Relaxed structures from a DFT study of B on Ge's site at the perfect screw dislocation in Ge (Fd-3m)

They can include metastable forms and reference structures, such as a clean host or a free molecule. Learned potentials proposed many of the starting structures, and made any amorphous part.

The defect in the dipole's cell (BGe575, charge -1), relaxed in r2SCAN:
576
Lattice="21.2816 -19.7002 2.0054 20.7081 19.7002 -2.014 0 0 16.0607" pbc="T T T"
Ge 30.174 10.245 -1.004
Ge 27.838 9.476 -0.774
Ge 13.867 6.909 -0.659
Ge 13.872 9.367 -0.722
Ge 25.523 6.194 -0.561
Ge 16.185 10.22 -0.583
Ge 23.173 10.288 -0.566
Ge 25.483 13.589 -0.606
Ge 18.551 6.146 -0.487
Ge 20.867 6.987 -0.477
Ge 20.853 9.447 -0.522
Ge 16.169 12.68 -0.549
Ge 23.161 12.75 -0.514
Ge 18.486 13.519 -0.471
Ge 18.587 3.687 -0.341
Ge 18.458 15.979 -0.334
Ge 20.769 16.821 -0.312
Ge 20.714 19.276 -0.057
Ge 14.191 -0.474 0.05
Ge 16.449 0.381 -0.032
Ge 40.806 0.401 0.002
Ge 5.835 0.471 0.085
Ge 30.086 0.535 0.288
Ge 25.765 -3.662 0.412
Ge 14.115 -2.939 0.373
Ge 5.714 2.921 0.373
Ge 36.068 3.608 0.397
Ge 33.771 2.702 0.537
Ge 28.087 -2.82 0.562
Ge 8.046 3.673 0.628
Ge 11.826 -6.299 0.747
Ge 11.835 -3.878 0.667
Ge 8.048 6.154 0.732
Ge 30.502 -6.93 0.879
Ge 31.355 6.958 0.877
Ge 30.481 -9.407 0.953
Ge 10.364 9.428 1.01
Ge 31.36 9.422 0.951
Ge 9.472 -6.993 1.083
Ge 10.361 6.959 1.09
Ge 32.819 -6.096 1.239
Ge 29 6.27 1.214
Ge 12.698 10.202 1.238
Ge 28.993 3.849 1.292
Ge 26.676 10.288 1.286
Ge 26.672 12.757 1.348
Ge 33.068 -3.603 1.387
Ge 7.059 -2.777 1.439
Ge 12.754 2.8 1.405
Ge 15.05 6.111 1.399
Ge 17.356 9.413 1.441
Ge 24.348 9.473 1.423
Ge 14.991 13.564 1.414
Ge 22.041 6.171 1.538
Ge 17.369 6.952 1.494
Ge 24.357 7.013 1.457
Ge 19.675 10.251 1.484
Ge 19.658 12.71 1.526
Ge 21.974 13.548 1.519
Ge 4.742 -3.642 1.563
B 35.1 -2.936 1.591
Ge 26.712 2.918 1.589
Ge 15.072 3.649 1.551
Ge 10.754 -0.568 1.673
Ge 19.761 2.862 1.703
Ge 22.068 3.71 1.678
Ge 21.938 16.006 1.663
Ge 35.007 -0.796 1.819
Ge 26.644 0.454 1.915
Ge 17.543 -0.452 2.037
Ge 24.384 -0.398 1.996
Ge 37.25 0.308 1.976
Ge 2.287 0.437 1.988
Ge 12.971 0.371 1.964
Ge 19.844 0.406 1.983
Ge 6.972 -0.341 2.115
Ge 20.036 -16.846 2.274
Ge 22.341 -15.986 2.297
Ge 22.244 -3.697 2.305
Ge 17.597 -2.91 2.279
Ge 24.553 -2.844 2.35
Ge 37.232 2.77 2.347
Ge 22.32 -13.528 2.433
Ge 19.957 -7.003 2.44
Ge 15.288 -3.757 2.383
Ge 4.542 3.74 2.387
Ge 17.654 -12.774 2.475
Ge 24.635 -12.684 2.51
Ge 17.648 -10.311 2.528
Ge 24.638 -10.222 2.544
Ge 19.965 -9.464 2.484
Ge 15.301 -6.215 2.523
Ge 22.272 -6.156 2.45
Ge 15.335 -13.622 2.567
Ge 26.967 -6.917 2.621
Ge 10.624 -2.894 2.613
Ge 12.986 -9.503 2.735
Ge 26.956 -9.375 2.686
Ge 12.988 -7.051 2.741
Ge 29.365 -3.646 2.68
Ge 32.557 3.622 2.655
Ge 29.305 -6.117 2.816
Ge 9.2 3.008 2.763
Ge 32.548 6.094 2.803
Ge 30.117 0.582 2.93
Ge 9.102 0.597 3.047
Ge 30.176 10.26 3.016
Ge 33.99 -7.047 3.227
Ge 8.298 -6.133 3.163
Ge 30.204 2.993 3.211
Ge 11.55 6.12 3.17
Ge 8.312 -3.657 3.282
Ge 36.129 -3.653 3.342
Ge 31.691 -2.89 3.325
Ge 11.552 3.647 3.314
Ge 27.847 7.015 3.286
Ge 13.863 9.406 3.297
Ge 27.844 9.476 3.273
Ge 13.873 6.94 3.364
Ge 16.178 10.251 3.419
Ge 23.169 10.28 3.447
Ge 16.157 12.72 3.437
Ge 25.479 13.577 3.396
Ge 18.544 6.138 3.525
Ge 25.523 6.2 3.463
Ge 20.861 6.981 3.534
Ge 20.849 9.441 3.489
Ge 23.159 12.74 3.497
Ge 18.483 13.525 3.54
Ge 3.536 -2.839 3.633
Ge 16.264 2.821 3.619
Ge 25.544 3.742 3.591
Ge 38.497 -2.923 3.659
Ge 23.238 2.894 3.709
Ge 18.576 3.676 3.67
Ge 18.417 15.983 3.652
Ge 20.738 16.824 3.695
Ge 38.527 -0.468 3.92
Ge 27.984 -0.345 3.866
Ge 34.006 0.294 3.933
Ge 3.376 -0.394 3.985
Ge 21.008 -0.418 4.023
Ge 16.311 0.373 3.989
Ge 23.292 0.439 3.991
Ge 40.826 0.394 3.986
Ge 20.685 19.278 3.984
Ge 13.991 -0.489 4.099
Ge 5.634 0.458 4.067
Ge 23.519 -16.809 4.275
Ge 18.84 -16.057 4.315
Ge 18.768 -3.731 4.303
Ge 21.075 -2.875 4.28
Ge 31.776 -0.584 4.298
Ge 18.791 -6.191 4.44
Ge 25.77 -3.64 4.418
Ge 14.113 -2.939 4.388
Ge 5.711 2.922 4.39
Ge 36.064 3.624 4.417
Ge 18.823 -13.589 4.46
Ge 25.808 -13.502 4.52
Ge 21.141 -12.732 4.451
Ge 21.139 -10.268 4.493
Ge 23.46 -9.42 4.536
Ge 16.477 -7.033 4.518
Ge 23.458 -6.955 4.484
Ge 28.097 -2.782 4.529
Ge 33.764 2.736 4.54
Ge 14.166 -12.796 4.623
Ge 16.479 -9.493 4.551
Ge 25.78 -6.109 4.581
Ge 11.779 -3.69 4.644
Ge 28.129 -12.684 4.695
Ge 14.165 -10.339 4.691
Ge 28.133 -10.227 4.71
Ge 11.781 -6.17 4.748
Ge 7.99 3.86 4.685
Ge 8.002 6.281 4.763
Ge 30.475 -6.98 4.894
Ge 31.36 6.942 4.879
Ge 30.461 -9.441 4.965
Ge 10.366 9.433 5.027
Ge 31.357 9.41 4.959
Ge 9.466 -6.972 5.11
Ge 10.356 6.972 5.1
Ge 32.83 -6.29 5.222
Ge 29.044 6.144 5.242
Ge 32.839 -3.869 5.306
Ge 29.05 3.664 5.345
Ge 12.694 10.218 5.283
Ge 26.657 10.313 5.3
Ge 7.069 -2.818 5.421
Ge 15.049 6.097 5.411
Ge 17.351 9.423 5.446
Ge 24.34 9.474 5.441
Ge 26.654 12.77 5.368
Ge 35.127 -2.945 5.524
Ge 12.764 2.763 5.452
Ge 17.365 6.955 5.504
Ge 24.348 7.013 5.475
Ge 19.676 10.25 5.496
Ge 19.662 12.711 5.536
Ge 15.012 13.495 5.467
Ge 21.981 13.552 5.529
Ge 4.749 -3.662 5.564
Ge 26.715 2.918 5.604
Ge 15.081 3.628 5.57
Ge 22.032 6.175 5.552
Ge 9.071 0.551 5.689
Ge 19.753 2.865 5.715
Ge 22.06 3.716 5.69
Ge 21.935 16.013 5.664
Ge 35.177 -0.49 5.904
Ge 26.841 0.469 5.893
Ge 17.538 -0.455 6.002
Ge 6.855 -0.389 5.98
Ge 24.52 -0.389 6.003
Ge 19.82 0.408 5.972
Ge 37.436 0.362 5.993
Ge 12.854 0.327 6.128
Ge 2.28 0.432 6.055
Ge 20.04 -16.853 6.281
Ge 22.346 -15.998 6.305
Ge 22.259 -3.688 6.32
Ge 17.59 -2.91 6.284
Ge 22.325 -13.538 6.445
Ge 15.285 -3.761 6.401
Ge 24.576 -2.837 6.369
Ge 37.275 2.806 6.353
Ge 4.537 3.739 6.399
Ge 17.654 -12.765 6.492
Ge 24.64 -12.692 6.525
Ge 17.651 -10.303 6.544
Ge 19.969 -9.457 6.501
Ge 19.963 -6.996 6.458
Ge 15.301 -6.22 6.529
Ge 22.28 -6.149 6.467
Ge 15.337 -13.612 6.592
Ge 24.634 -10.233 6.559
Ge 26.956 -6.949 6.63
Ge 9.201 2.875 6.63
Ge 12.979 -9.502 6.718
Ge 26.96 -9.416 6.693
Ge 12.979 -7.04 6.704
Ge 29.282 -3.659 6.682
Ge 32.517 3.609 6.688
Ge 29.28 -6.13 6.824
Ge 10.624 -3.022 6.777
Ge 32.527 6.09 6.82
Ge 31.725 -0.616 6.938
Ge 30.173 10.246 7.025
Ge 10.725 -0.612 7.061
Ge 8.276 -6.129 7.189
Ge 31.633 -3.025 7.232
Ge 11.529 6.112 7.178
Ge 27.837 7.025 7.25
Ge 33.974 -7.025 7.3
Ge 8.271 -3.659 7.332
Ge 11.512 3.638 7.298
Ge 13.87 9.369 7.308
Ge 27.837 9.477 7.256
Ge 30.204 2.867 7.376
Ge 13.867 6.91 7.372
Ge 16.185 10.219 7.449
Ge 25.48 13.59 7.425
Ge 18.547 6.156 7.543
Ge 25.523 6.194 7.469
Ge 20.85 9.45 7.509
Ge 23.17 10.29 7.465
Ge 16.179 12.679 7.483
Ge 23.157 12.752 7.517
Ge 36.267 -3.749 7.571
Ge 3.548 -2.843 7.634
Ge 16.282 2.83 7.645
Ge 25.54 3.736 7.609
Ge 20.866 6.99 7.553
Ge 18.496 13.512 7.56
Ge 38.572 -2.912 7.716
Ge 23.231 2.893 7.714
Ge 18.585 3.694 7.689
Ge 18.463 15.97 7.696
Ge 20.77 16.822 7.719
Ge 33.855 0.315 7.865
Ge 38.523 -0.459 7.996
Ge 3.514 -0.394 8.006
Ge 20.985 -0.42 8.01
Ge 27.857 -0.391 8.03
Ge 16.449 0.383 7.998
Ge 23.287 0.435 7.956
Ge 40.805 0.401 8.031
Ge 20.711 19.278 7.973
Ge 14.191 -0.473 8.08
Ge 5.834 0.469 8.115
Ge 23.51 -16.809 8.3
Ge 18.868 -16.028 8.325
Ge 18.763 -3.727 8.314
Ge 21.072 -2.875 8.29
Ge 30.076 0.543 8.319
Ge 25.759 -3.663 8.443
Ge 14.116 -2.938 8.403
Ge 5.712 2.919 8.403
Ge 36.074 3.617 8.423
Ge 18.839 -13.57 8.471
Ge 25.809 -13.502 8.545
Ge 21.152 -12.723 8.461
Ge 21.144 -10.264 8.507
Ge 16.468 -7.034 8.534
Ge 23.456 -6.96 8.5
Ge 18.784 -6.188 8.454
Ge 33.76 2.747 8.546
Ge 14.148 -12.786 8.64
Ge 16.473 -9.495 8.567
Ge 23.461 -9.42 8.55
Ge 25.776 -6.125 8.595
Ge 28.077 -2.819 8.591
Ge 14.146 -10.316 8.703
Ge 11.836 -3.877 8.697
Ge 8.046 3.672 8.659
Ge 28.122 -12.664 8.762
Ge 28.128 -10.21 8.756
Ge 11.826 -6.298 8.777
Ge 8.046 6.152 8.763
Ge 30.466 -6.967 8.905
Ge 31.355 6.958 8.903
Ge 30.464 -9.435 8.983
Ge 10.362 9.425 9.043
Ge 31.36 9.422 8.978
Ge 9.472 -6.992 9.113
Ge 10.361 6.957 9.122
Ge 28.999 6.273 9.244
Ge 32.78 -6.165 9.263
Ge 28.992 3.853 9.322
Ge 12.697 10.201 9.27
Ge 26.676 10.287 9.316
Ge 32.778 -3.686 9.37
Ge 12.754 2.801 9.436
Ge 15.05 6.113 9.43
Ge 26.671 12.757 9.378
Ge 7.052 -2.778 9.471
Ge 17.366 6.961 9.528
Ge 24.357 7.013 9.487
Ge 17.351 9.425 9.484
Ge 24.347 9.473 9.453
Ge 19.673 10.252 9.518
Ge 15.011 13.495 9.485
Ge 4.731 -3.642 9.594
Ge 35.111 -2.941 9.62
Ge 26.712 2.918 9.619
Ge 15.072 3.65 9.582
Ge 22.04 6.171 9.568
Ge 19.657 12.711 9.566
Ge 21.972 13.55 9.553
Ge 10.754 -0.567 9.704
Ge 19.761 2.863 9.731
Ge 22.069 3.71 9.708
Ge 21.924 16.007 9.706
Ge 34.983 -0.493 9.9
Ge 26.64 0.454 9.945
Ge 24.381 -0.398 10.026
Ge 2.286 0.437 10.018
Ge 12.971 0.372 9.995
Ge 19.844 0.407 10.012
Ge 37.302 0.37 10.012
Ge 17.544 -0.453 10.067
Ge 6.97 -0.341 10.146
Ge 20.037 -16.844 10.302
Ge 22.342 -15.987 10.326
Ge 22.245 -3.697 10.337
Ge 17.599 -2.911 10.308
Ge 15.29 -3.757 10.412
Ge 24.553 -2.844 10.384
Ge 37.255 2.818 10.381
Ge 4.542 3.74 10.417
Ge 22.32 -13.528 10.463
Ge 17.656 -12.769 10.504
Ge 24.635 -12.685 10.541
Ge 19.967 -9.462 10.514
Ge 19.958 -7.001 10.47
Ge 22.273 -6.155 10.481
Ge 15.336 -13.615 10.595
Ge 17.649 -10.307 10.557
Ge 24.636 -10.224 10.575
Ge 15.302 -6.215 10.552
Ge 10.622 -2.895 10.643
Ge 26.953 -9.378 10.717
Ge 26.961 -6.92 10.654
Ge 29.319 -3.651 10.731
Ge 32.552 3.632 10.687
Ge 12.986 -9.503 10.764
Ge 12.989 -7.051 10.77
Ge 9.2 3.008 10.793
Ge 32.547 6.1 10.832
Ge 29.299 -6.125 10.851
Ge 30.106 0.59 10.96
Ge 30.178 10.255 11.048
Ge 9.101 0.597 11.077
Ge 8.297 -6.135 11.194
Ge 30.2 2.999 11.243
Ge 11.55 6.12 11.202
Ge 33.98 -7.045 11.275
Ge 8.31 -3.659 11.312
Ge 11.552 3.647 11.346
Ge 27.847 7.015 11.317
Ge 13.864 9.408 11.334
Ge 27.844 9.476 11.303
Ge 31.629 -2.895 11.403
Ge 13.873 6.941 11.395
Ge 25.479 13.576 11.427
Ge 25.524 6.2 11.493
Ge 20.85 9.44 11.522
Ge 16.179 10.251 11.479
Ge 23.169 10.279 11.477
Ge 16.155 12.721 11.533
Ge 23.158 12.74 11.529
Ge 16.264 2.82 11.649
Ge 25.544 3.741 11.622
Ge 18.544 6.137 11.556
Ge 20.862 6.98 11.564
Ge 18.482 13.526 11.583
Ge 36.27 -3.75 11.657
Ge 38.579 -2.913 11.731
Ge 3.526 -2.839 11.669
Ge 23.238 2.894 11.739
Ge 18.576 3.675 11.7
Ge 18.418 15.983 11.747
Ge 20.738 16.825 11.755
Ge 27.978 -0.346 11.897
Ge 38.529 -0.455 11.969
Ge 3.374 -0.393 12.016
Ge 16.311 0.372 12.019
Ge 23.292 0.439 12.022
Ge 33.97 0.359 12.04
Ge 40.831 0.4 12.02
Ge 20.687 19.281 12.021
Ge 13.991 -0.49 12.129
Ge 21.008 -0.419 12.053
Ge 5.633 0.458 12.098
Ge 23.519 -16.809 12.306
Ge 18.86 -16.031 12.346
Ge 18.767 -3.731 12.334
Ge 21.073 -2.875 12.311
Ge 31.753 -0.574 12.339
Ge 14.112 -2.94 12.417
Ge 5.711 2.922 12.421
Ge 18.833 -13.57 12.49
Ge 21.15 -12.721 12.481
Ge 21.143 -10.26 12.525
Ge 16.477 -7.032 12.548
Ge 23.46 -6.951 12.516
Ge 18.791 -6.19 12.471
Ge 25.763 -3.636 12.462
Ge 36.067 3.636 12.457
Ge 25.808 -13.502 12.551
Ge 16.48 -9.492 12.582
Ge 23.463 -9.415 12.568
Ge 25.782 -6.105 12.616
Ge 28.088 -2.777 12.592
Ge 33.75 2.786 12.598
Ge 14.167 -12.794 12.653
Ge 28.129 -12.684 12.726
Ge 14.165 -10.338 12.721
Ge 28.133 -10.226 12.741
Ge 11.778 -3.691 12.673
Ge 7.99 3.861 12.716
Ge 11.781 -6.172 12.778
Ge 8.003 6.282 12.794
Ge 30.477 -6.979 12.93
Ge 31.363 6.934 12.917
Ge 30.462 -9.44 12.998
Ge 31.359 9.404 12.993
Ge 9.466 -6.976 13.14
Ge 10.357 6.975 13.132
Ge 10.369 9.437 13.06
Ge 32.83 -6.286 13.274
Ge 29.044 6.143 13.274
Ge 12.696 10.224 13.316
Ge 26.658 10.312 13.33
Ge 32.839 -3.865 13.358
Ge 7.069 -2.819 13.45
Ge 29.05 3.664 13.379
Ge 15.05 6.094 13.442
Ge 26.655 12.769 13.397
Ge 12.764 2.762 13.482
Ge 17.368 6.945 13.539
Ge 24.348 7.012 13.505
Ge 17.357 9.409 13.488
Ge 24.342 9.472 13.471
Ge 19.678 10.249 13.529
Ge 14.991 13.577 13.541
Ge 4.749 -3.663 13.595
Ge 26.715 2.917 13.636
Ge 15.081 3.626 13.6
Ge 22.033 6.174 13.582
Ge 19.663 12.71 13.576
Ge 21.982 13.551 13.562
Ge 35.12 -2.955 13.711
Ge 9.07 0.55 13.719
Ge 19.754 2.862 13.744
Ge 22.061 3.715 13.72
Ge 21.949 16.012 13.707
Ge 26.841 0.469 13.926
Ge 17.537 -0.456 14.033
Ge 35.181 -0.487 13.956
Ge 6.855 -0.389 14.01
Ge 24.52 -0.389 14.036
Ge 19.82 0.406 14.002
Ge 37.44 0.365 14.044
Ge 2.282 0.435 14.087
Ge 12.854 0.326 14.158
Ge 20.044 -16.846 14.314
Ge 22.35 -15.995 14.337
Ge 17.588 -2.911 14.315
Ge 15.283 -3.762 14.431
Ge 22.253 -3.687 14.355
Ge 24.567 -2.836 14.408
Ge 37.276 2.809 14.389
Ge 4.54 3.744 14.431
Ge 22.328 -13.534 14.477
Ge 17.658 -12.759 14.524
Ge 19.97 -9.454 14.533
Ge 19.963 -6.995 14.489
Ge 22.279 -6.148 14.499
Ge 15.34 -13.603 14.625
Ge 24.643 -12.688 14.556
Ge 17.652 -10.299 14.575
Ge 24.639 -10.228 14.59
Ge 15.301 -6.221 14.56
Ge 12.979 -9.503 14.749
Ge 26.965 -9.409 14.726
Ge 12.979 -7.041 14.735
Ge 26.964 -6.942 14.663
Ge 29.333 -3.654 14.74
Ge 9.201 2.874 14.66
Ge 10.625 -3.023 14.807
Ge 32.524 3.601 14.751
Ge 29.291 -6.123 14.863
Ge 32.532 6.084 14.864
Ge 31.742 -0.633 14.979
Ge 10.725 -0.613 15.091
Ge 8.277 -6.131 15.218
Ge 11.53 6.112 15.208
Ge 33.985 -7.019 15.349
Ge 31.706 -3.036 15.337
Ge 11.511 3.638 15.328
Ge 27.837 7.025 15.282
Ge 8.273 -3.66 15.361
Ge 30.204 2.861 15.407
Ge 25.539 3.736 15.64
Ge 3.557 -2.842 15.667
Ge 16.282 2.828 15.675
Ge 23.23 2.893 15.745
Ge 38.498 -2.918 15.787
Ge 36.126 -3.651 15.888
Ge 33.871 0.254 15.943
Ge 38.529 -0.466 16.043
Ge 3.516 -0.393 16.038
Ge 20.985 -0.42 16.042
Ge 23.287 0.436 15.988
Ge 27.864 -0.392 16.062
Ge 23.513 -16.805 16.333
Ge 18.759 -3.726 16.346
Ge 21.067 -2.875 16.322
Ge 18.869 -16.026 16.358
Ge 18.84 -13.569 16.502
Ge 21.153 -12.722 16.492
Ge 21.145 -10.263 16.537
Ge 23.457 -6.959 16.531
Ge 18.782 -6.187 16.485
Ge 25.814 -13.495 16.576
Ge 16.473 -9.494 16.599
Ge 23.462 -9.419 16.581
Ge 16.467 -7.034 16.565
Ge 25.778 -6.123 16.626
Ge 14.15 -12.785 16.675
Ge 14.146 -10.315 16.736
Ge 28.129 -12.652 16.792
Ge 28.142 -10.194 16.787
